Relaxed structures from a DFT study of dicobalt hexacarbonyl tert-butylacetylene adsorbed on bare monoclinic HfO2(-111)

They can include metastable forms and reference structures, such as a clean host or a free molecule. Learned potentials proposed many of the starting structures, and made any amorphous part.

A slab (C12Co2H10Hf36O78), relaxed in r2SCAN+rVV10 with the first 36 atoms held:
138
Lattice="11.8704 0 0 -4.9449 11.0328 0 0 0 33" pbc="T T F"
O 7.925 3.174 5
O 2.319 6.852 5
O -3.286 10.529 5
O 10.59 0.415 5.448
O 4.985 4.093 5.448
O -0.62 7.771 5.448
O 4.385 0.5 5.553
O -1.22 4.177 5.553
O 5.045 7.855 5.553
O 8.164 0.628 5.949
Hf 9.442 2.306 5.904
O 2.559 4.306 5.949
Hf 3.837 5.984 5.904
O -3.046 7.983 5.949
Hf -1.768 9.662 5.904
O 1.771 1.988 6.135
O 8.036 5.665 6.135
O 2.431 9.343 6.135
Hf 3.791 2.556 6.16
Hf -1.815 6.234 6.16
Hf 4.451 9.911 6.16
Hf 6.25 0.095 6.445
Hf 0.579 0.316 6.425
Hf 0.645 3.773 6.445
Hf 6.844 3.994 6.425
Hf 6.91 7.45 6.445
Hf 1.239 7.671 6.425
O 5.826 2.099 6.943
O 0.221 5.776 6.943
O 6.486 9.454 6.943
O -0.571 2.208 7.154
O 5.695 5.886 7.154
O 0.089 9.564 7.154
O 8.513 3.061 7.492
O 2.908 6.738 7.492
O -2.697 10.416 7.492
O 3.731 2.872 8.126
O -1.869 6.568 8.131
O 4.395 10.251 8.133
O 6.638 0.175 8.508
O 1.027 3.857 8.491
O 7.297 7.535 8.501
O 0.226 0.262 8.729
O 6.49 3.941 8.733
O 0.892 7.625 8.738
Hf 5.498 2.022 9.037
Hf -0.123 5.701 9.033
Hf 6.137 9.387 9.042
O 4.224 0.424 9.244
O -1.395 4.113 9.205
O 4.878 7.781 9.201
Hf -0.283 2.242 9.268
Hf 5.983 5.92 9.285
Hf 0.364 9.602 9.307
Hf 8.53 3.534 9.507
Hf 2.941 7.187 9.466
Hf -2.676 10.887 9.495
O 9.65 1.681 9.568
O 4.033 5.344 9.55
O -1.577 9.026 9.557
Hf 2.762 3.75 9.729
Hf -2.839 7.43 9.74
Hf 8.391 0.106 9.755
O 1.759 1.829 10.038
O 8.026 5.512 10.043
O 2.453 9.182 10.036
O 7.227 1.924 10.284
O 1.613 5.593 10.272
O -3.982 9.277 10.281
O 4.504 2.907 10.612
O -1.071 6.584 10.644
O 5.183 10.253 10.648
O -0.256 2.742 11.268
O 5.986 6.375 11.303
O 0.393 9.948 11.349
O 8.799 3.561 11.637
O 3.208 7.228 11.588
O -2.359 10.918 11.633
O 2.416 3.677 11.811
O -3.183 7.337 11.822
O 3.076 11.03 11.839
Hf 2.182 9.034 12.166
Hf 1.383 1.794 12.339
Hf 7.673 5.442 12.341
Hf 2.001 5.668 12.331
Hf -3.604 9.329 12.332
Hf 7.595 1.996 12.391
O 0.241 0.099 12.58
Hf 4.45 3.219 12.579
O 6.451 3.775 12.6
Hf -1.131 6.9 12.616
O 5.628 1.409 12.673
O 0.92 7.483 12.722
Hf 5.152 10.583 12.658
O 0.097 5.153 12.818
O 6.383 8.797 12.844
Hf -1.202 3.474 12.857
Hf 5.089 7.119 12.931
Hf -0.644 10.886 12.884
O 9.536 1.593 13.151
O 3.87 5.255 13.189
O -1.714 8.921 13.194
O 3.943 9.004 13.214
O 3.237 1.704 13.305
O -2.327 5.359 13.312
O 0.315 2.603 13.767
O 6.617 6.25 13.792
O 1.239 9.998 13.785
O 7.285 2.096 14.784
C 0.792 10.093 15.029
O 5.474 10.507 15.083
O -0.335 10.684 15.056
O 3.731 7.399 15.455
C 7.597 1.393 15.663
C 2.973 8.202 15.803
C 4.649 10.741 15.871
Co 1.842 9.386 16.471
H 4.782 1.404 16.745
Co 8.265 0.301 16.821
C 0.544 8.312 16.84
O -0.314 7.572 17.023
H 5.933 2.422 17.638
C 5.116 1.705 17.738
H -1.042 10.323 17.808
C 1.678 10.724 17.855
C 9.07 1.326 18.012
C 2.702 9.899 18.1
H 4.287 2.204 18.244
C 5.557 0.488 18.553
O 9.626 1.997 18.751
C -0.601 10.6 18.766
H 3.276 9.475 18.908
H -0.32 9.692 19.302
H 3.59 0.094 19.355
H 6.972 1.586 19.798
C 6.098 0.942 19.916
H 5.332 1.51 20.448
H 6.38 0.086 20.53

A slab (C12Co2H10Hf36O78), relaxed in r2SCAN+rVV10 with the first 36 atoms held:
138
Lattice="11.8704 0 0 -4.9449 11.0328 0 0 0 33" pbc="T T F"
O 7.925 3.174 5
O 2.319 6.852 5
O -3.286 10.529 5
O 10.59 0.415 5.448
O 4.985 4.093 5.448
O -0.62 7.771 5.448
O 4.385 0.5 5.553
O -1.22 4.177 5.553
O 5.045 7.855 5.553
O 8.164 0.628 5.949
Hf 9.442 2.306 5.904
O 2.559 4.306 5.949
Hf 3.837 5.984 5.904
O -3.046 7.983 5.949
Hf -1.768 9.662 5.904
O 1.771 1.988 6.135
O 8.036 5.665 6.135
O 2.431 9.343 6.135
Hf 3.791 2.556 6.16
Hf -1.815 6.234 6.16
Hf 4.451 9.911 6.16
Hf 6.25 0.095 6.445
Hf 0.579 0.316 6.425
Hf 0.645 3.773 6.445
Hf 6.844 3.994 6.425
Hf 6.91 7.45 6.445
Hf 1.239 7.671 6.425
O 5.826 2.099 6.943
O 0.221 5.776 6.943
O 6.486 9.454 6.943
O -0.571 2.208 7.154
O 5.695 5.886 7.154
O 0.089 9.564 7.154
O 8.513 3.061 7.492
O 2.908 6.738 7.492
O -2.697 10.416 7.492
O 3.74 2.897 8.123
O -1.87 6.565 8.133
O 4.395 10.262 8.137
O 6.648 0.177 8.501
O 1.024 3.857 8.501
O 7.299 7.543 8.497
O 0.227 0.272 8.733
O 6.487 3.935 8.739
O 0.892 7.625 8.732
Hf 5.5 2.014 9.035
Hf -0.127 5.71 9.043
Hf 6.134 9.39 9.042
O 4.22 0.424 9.172
O -1.392 4.108 9.239
O 4.864 7.791 9.163
Hf -0.3 2.25 9.295
Hf 5.983 5.928 9.259
Hf 0.383 9.601 9.276
Hf 8.523 3.52 9.504
Hf 2.934 7.224 9.499
Hf -2.663 10.876 9.464
O 9.642 1.674 9.571
O 4.047 5.349 9.583
O -1.564 9.031 9.561
Hf 2.775 3.772 9.716
Hf -2.831 7.44 9.747
Hf 8.38 0.079 9.781
O 1.774 1.829 10.026
O 8.027 5.515 10.029
O 2.425 9.196 10.06
O 7.221 1.905 10.302
O 1.615 5.597 10.273
O -3.982 9.29 10.273
O 4.473 2.836 10.62
O -1.073 6.595 10.652
O 5.178 10.239 10.665
O 6.017 6.494 11.238
O -0.218 2.688 11.339
O 0.399 10.089 11.286
O 8.831 3.553 11.616
O 3.215 7.23 11.607
O -2.366 10.95 11.586
O 2.423 3.671 11.811
O -3.175 7.386 11.824
O 8.015 0.005 11.882
Hf 1.508 1.701 12.179
Hf 7.636 5.477 12.271
Hf 1.996 5.673 12.324
Hf 2.083 9.129 12.346
Hf -3.598 9.369 12.327
Hf 7.621 2.013 12.4
O 6.431 3.82 12.386
Hf 4.469 3.237 12.575
O 0.883 7.457 12.635
O 0.267 0.138 12.653
Hf -1.14 6.929 12.651
Hf 5.14 10.577 12.679
O 0.089 5.118 12.835
O 5.696 1.507 12.893
Hf -1.282 3.528 12.857
Hf 5.074 7.166 12.853
O 6.387 8.829 12.861
Hf -0.501 10.828 12.892
O 9.627 1.579 13.025
O -2.367 5.358 13.143
O 3.888 5.261 13.177
O -1.731 8.995 13.205
O 3.248 1.68 13.313
O 3.926 8.992 13.299
O 6.575 6.242 13.737
O 0.469 2.634 13.83
O 1.002 9.951 13.779
O 7.957 2.917 14.627
H 2.043 2.576 15.096
C 0.98 2.806 15.079
C 8.987 3.2 15.141
O 5.316 10.839 15.06
H 2.644 5.049 15.241
O -1.097 6.554 15.181
C -1.281 5.45 15.512
H 1.265 6.144 15.521
C 10.78 0.654 15.672
Co -1.534 3.834 16.008
C 2.025 5.528 16.004
C 0.433 3.606 16.105
Co -0.108 1.76 16.573
H 2.675 6.197 16.574
O 2.212 0.054 16.67
C 1.29 0.737 16.672
H 3.103 3.073 16.742
C 1.405 4.467 16.936
C 2.562 3.629 17.511
C 9.677 4.089 17.633
H -0.024 5.89 17.779
H 3.28 4.296 17.994
C 0.727 5.172 18.11
C -0.503 1.856 18.309
H 2.199 2.922 18.256
O 9.152 4.311 18.624
H 1.476 5.719 18.687
H 0.249 4.457 18.78
O -0.731 1.832 19.43

A slab (C12Co2H10Hf36O78), relaxed in r2SCAN+rVV10 with the first 36 atoms held:
138
Lattice="11.8704 0 0 -4.9449 11.0328 0 0 0 33" pbc="T T F"
O 7.925 3.174 5
O 2.319 6.852 5
O -3.286 10.529 5
O 10.59 0.415 5.448
O 4.985 4.093 5.448
O -0.62 7.771 5.448
O 4.385 0.5 5.553
O -1.22 4.177 5.553
O 5.045 7.855 5.553
O 8.164 0.628 5.949
Hf 9.442 2.306 5.904
O 2.559 4.306 5.949
Hf 3.837 5.984 5.904
O -3.046 7.983 5.949
Hf -1.768 9.662 5.904
O 1.771 1.988 6.135
O 8.036 5.665 6.135
O 2.431 9.343 6.135
Hf 3.791 2.556 6.16
Hf -1.815 6.234 6.16
Hf 4.451 9.911 6.16
Hf 6.25 0.095 6.445
Hf 0.579 0.316 6.425
Hf 0.645 3.773 6.445
Hf 6.844 3.994 6.425
Hf 6.91 7.45 6.445
Hf 1.239 7.671 6.425
O 5.826 2.099 6.943
O 0.221 5.776 6.943
O 6.486 9.454 6.943
O -0.571 2.208 7.154
O 5.695 5.886 7.154
O 0.089 9.564 7.154
O 8.513 3.061 7.492
O 2.908 6.738 7.492
O -2.697 10.416 7.492
O 3.737 2.891 8.127
O -1.877 6.553 8.129
O 4.394 10.246 8.14
O 6.646 0.171 8.504
O 1.023 3.848 8.502
O 7.29 7.544 8.494
O 0.227 0.268 8.732
O 6.492 3.938 8.731
O 0.892 7.62 8.732
Hf 5.485 2.02 9.032
Hf 6.133 9.381 9.045
Hf -0.114 5.709 9.055
O 4.225 0.425 9.201
O 4.863 7.79 9.207
Hf -0.302 2.239 9.29
O -1.385 4.107 9.261
Hf 5.987 5.93 9.263
Hf 0.383 9.592 9.277
Hf 8.526 3.532 9.483
Hf 2.922 7.196 9.524
O -1.572 9.038 9.534
Hf -2.664 10.87 9.46
O 9.625 1.671 9.55
O 4.054 5.351 9.568
Hf 2.775 3.792 9.727
Hf -2.834 7.442 9.74
Hf 8.382 0.062 9.771
O 1.784 1.83 10.025
O 8.025 5.516 10.035
O 2.428 9.177 10.07
O 7.218 1.906 10.291
O 1.621 5.589 10.285
O -3.987 9.285 10.275
O 4.516 2.88 10.632
O -1.083 6.648 10.618
O 5.197 10.262 10.677
O -0.276 2.563 11.338
O 6.016 6.462 11.255
O 0.387 10.022 11.301
O 8.825 3.558 11.596
O -2.376 10.932 11.576
O 3.173 7.2 11.66
O 2.428 3.651 11.795
O -3.176 7.381 11.828
O 3.077 11.013 11.865
Hf 1.533 1.694 12.157
Hf 7.588 1.979 12.337
Hf 7.628 5.488 12.317
Hf -3.606 9.372 12.333
Hf 2.069 9.081 12.359
O 6.484 3.789 12.542
O -0.052 5.069 12.51
Hf 1.976 5.6 12.456
Hf 4.475 3.23 12.602
Hf -1.156 6.894 12.623
O 0.274 0.16 12.708
O 0.873 7.397 12.728
Hf 5.139 10.581 12.685
Hf -1.352 3.505 12.788
O 6.369 8.847 12.842
O 5.708 1.469 12.883
Hf 5.055 7.151 12.853
Hf -0.51 10.796 12.9
O 3.991 5.245 13.126
O 9.507 1.613 13.151
O -2.399 5.362 13.247
O -1.754 9.002 13.223
O 3.27 1.658 13.282
O 3.931 9.011 13.317
O 0.552 2.736 13.789
O 6.583 6.29 13.759
O 1 9.93 13.788
O 1.679 4.548 14.414
C 0.713 3.766 14.61
O 5.557 10.995 15.144
O -0.745 6.651 15.152
O 8.332 3.255 15.316
C 9.467 3.453 15.421
C -0.755 5.565 15.569
C 10.958 0.729 15.884
Co -0.744 3.878 15.865
O 2.745 1.305 16.296
C 1.651 1.533 16.54
H 2.169 5.329 16.748
Co -0.051 1.782 16.996
H 2.873 3.821 17.328
C 0.107 3.667 17.614
C 2.38 4.742 17.641
C -1.166 3.26 17.661
H 0.199 6.381 17.952
H 9.824 3.272 18.282
H 3.076 5.3 18.271
C 1.099 4.451 18.421
C -0.157 0.849 18.482
C 0.437 5.776 18.828
O 11.618 0.237 19.444
H 1.93 2.708 19.428
H -0.483 5.601 19.388
H 1.123 6.349 19.456
C 1.429 3.643 19.685
H 0.526 3.407 20.25
H 2.095 4.224 20.326

A slab (C12Co2H10Hf36O78), relaxed in r2SCAN+rVV10 with the first 36 atoms held:
138
Lattice="11.8704 0 0 -4.9449 11.0328 0 0 0 33" pbc="T T F"
O 7.925 3.174 5
O 2.319 6.852 5
O -3.286 10.529 5
O 10.59 0.415 5.448
O 4.985 4.093 5.448
O -0.62 7.771 5.448
O 4.385 0.5 5.553
O -1.22 4.177 5.553
O 5.045 7.855 5.553
O 8.164 0.628 5.949
Hf 9.442 2.306 5.904
O 2.559 4.306 5.949
Hf 3.837 5.984 5.904
O -3.046 7.983 5.949
Hf -1.768 9.662 5.904
O 1.771 1.988 6.135
O 8.036 5.665 6.135
O 2.431 9.343 6.135
Hf 3.791 2.556 6.16
Hf -1.815 6.234 6.16
Hf 4.451 9.911 6.16
Hf 6.25 0.095 6.445
Hf 0.579 0.316 6.425
Hf 0.645 3.773 6.445
Hf 6.844 3.994 6.425
Hf 6.91 7.45 6.445
Hf 1.239 7.671 6.425
O 5.826 2.099 6.943
O 0.221 5.776 6.943
O 6.486 9.454 6.943
O -0.571 2.208 7.154
O 5.695 5.886 7.154
O 0.089 9.564 7.154
O 8.513 3.061 7.492
O 2.908 6.738 7.492
O -2.697 10.416 7.492
O 3.732 2.9 8.131
O -1.873 6.564 8.127
O 4.396 10.239 8.131
O 6.638 0.175 8.498
O 1.028 3.849 8.498
O 7.295 7.537 8.494
O 0.23 0.27 8.731
O 6.494 3.939 8.733
O 0.884 7.619 8.729
Hf 5.482 2.026 9.026
Hf -0.109 5.704 9.046
Hf 6.143 9.371 9.031
O 4.215 0.433 9.189
O -1.381 4.101 9.236
O 4.869 7.785 9.209
Hf -0.293 2.241 9.285
Hf 5.986 5.92 9.269
Hf 0.375 9.591 9.272
Hf 8.54 3.531 9.496
Hf 2.922 7.193 9.517
Hf -2.67 10.897 9.481
O 9.635 1.663 9.557
O 4.052 5.348 9.58
O -1.572 9.041 9.571
Hf 8.371 0.067 9.739
Hf -2.833 7.436 9.738
Hf 2.76 3.783 9.751
O 8.039 5.507 10.044
O 1.759 1.85 10.056
O 2.423 9.175 10.05
O 7.222 1.914 10.279
O 1.619 5.593 10.275
O -3.988 9.286 10.271
O 4.511 2.88 10.631
O -1.099 6.596 10.618
O 5.191 10.252 10.643
O -0.288 2.613 11.335
O 6.045 6.44 11.261
O 0.402 10.079 11.279
O 8.859 3.543 11.622
O -2.406 10.966 11.6
O 3.205 7.221 11.66
O 2.417 3.68 11.846
O -3.167 7.374 11.832
O 3.075 11.008 11.82
Hf 1.452 1.752 12.281
Hf 7.62 1.973 12.325
Hf 7.678 5.466 12.334
Hf 2.072 9.111 12.34
Hf -3.604 9.379 12.321
Hf 2.008 5.662 12.449
Hf 4.501 3.224 12.588
O 6.519 3.776 12.586
Hf -1.15 6.906 12.606
O 0.85 7.46 12.587
Hf 5.128 10.566 12.614
O 0.24 0.131 12.732
O 0.006 5.112 12.653
Hf 5.092 7.141 12.849
O 6.368 8.832 12.828
O 5.719 1.467 12.87
Hf -1.244 3.493 12.862
Hf -0.517 10.813 12.872
O 4.048 5.22 13.091
O 9.492 1.538 13.19
O -1.753 9.022 13.199
O 3.265 1.677 13.319
O -2.357 5.363 13.302
O 3.933 9.03 13.327
O 0.42 2.691 13.829
O 6.614 6.282 13.77
O 0.986 9.929 13.777
O 1.928 5.571 14.588
O -0.846 7.145 15.145
O 9.789 3.336 15.266
C 1.607 4.859 15.561
Co 0.937 2.983 15.732
C 2.631 2.534 15.805
C -1.17 3.725 15.886
C -0.632 6.275 15.868
C 0.221 1.363 16.127
O 3.712 2.295 16.086
H 4.231 5.938 16.05
H 2.238 7.614 16.085
O 11.669 0.32 16.293
Co -0.208 4.858 16.795
C 1.884 5.034 16.964
C 4.159 5.898 17.14
C 2.234 7.508 17.171
C 1.322 3.826 17.457
H 4.535 4.926 17.465
H 1.221 7.705 17.531
C 2.71 6.12 17.613
H 4.809 6.673 17.554
H 2.894 8.272 17.586
H 1.455 3.405 18.448
C -1.009 4.948 18.366
C 2.631 6.004 19.134
O -1.55 5.035 19.369
H 3.011 5.041 19.483
H 1.603 6.118 19.486
H 3.233 6.788 19.596

The free adsorbate (C12Co2H10O6), relaxed in r2SCAN+rVV10:
30
C12Co2H10O6
C -0.337 1.222 2.264
C -0.966 0.58 1.018
C -2.047 -0.417 1.461
C -1.597 1.664 0.147
C 0.102 -0.173 0.281
C 1.055 -1.101 0.467
Co 1.749 0.307 -0.674
C 1.185 1.522 -1.849
O 0.812 2.297 -2.601
C 3.214 -0.44 -1.372
O 4.158 -0.928 -1.79
C 2.54 1.331 0.502
O 3.086 1.991 1.26
Co 0.14 -1.457 -1.208
C -0.989 -2.671 -0.65
O -1.706 -3.484 -0.288
C -0.838 -0.637 -2.453
O -1.473 -0.119 -3.249
C 1.253 -2.536 -2.093
O 1.969 -3.231 -2.647
H -1.112 1.719 2.85
H 0.406 1.971 1.988
H 0.144 0.471 2.894
H -1.616 -1.236 2.04
H -2.782 0.096 2.085
H -2.566 -0.837 0.599
H -0.859 2.415 -0.139
H -2.026 1.241 -0.761
H -2.395 2.167 0.697
H 1.497 -1.732 1.222
